Relaxed crystal structures

AgHg2 (I4/mcm), relaxed in r2SCAN+rVV10:
{"group": "I4/mcm", "cell": {"a": 6.823, "c": 5.602}, "sites": [["Ag", "4a", 0, 0, 0.25], ["Hg", "8h", 0.156, 0.656, 0]]}

AgHg2 (I4/mmm), relaxed in r2SCAN+rVV10:
{"group": "I4/mmm", "cell": {"a": 3.745, "c": 8.858}, "sites": [["Ag", "2a", 0, 0, 0], ["Hg", "4e", 0, 0, 0.3357]]}

Hg (R-3m), relaxed in r2SCAN+rVV10:
{"group": "R-3m", "cell": {"a": 3.663, "c": 6.432}, "sites": [["Hg", "3a", 0, 0, 0]]}

AgHg2 (I4/mcm), relaxed in PBEsol:
{"group": "I4/mcm", "cell": {"a": 6.755, "c": 5.577}, "sites": [["Ag", "4a", 0, 0, 0.25], ["Hg", "8h", 0.1561, 0.6561, 0]]}
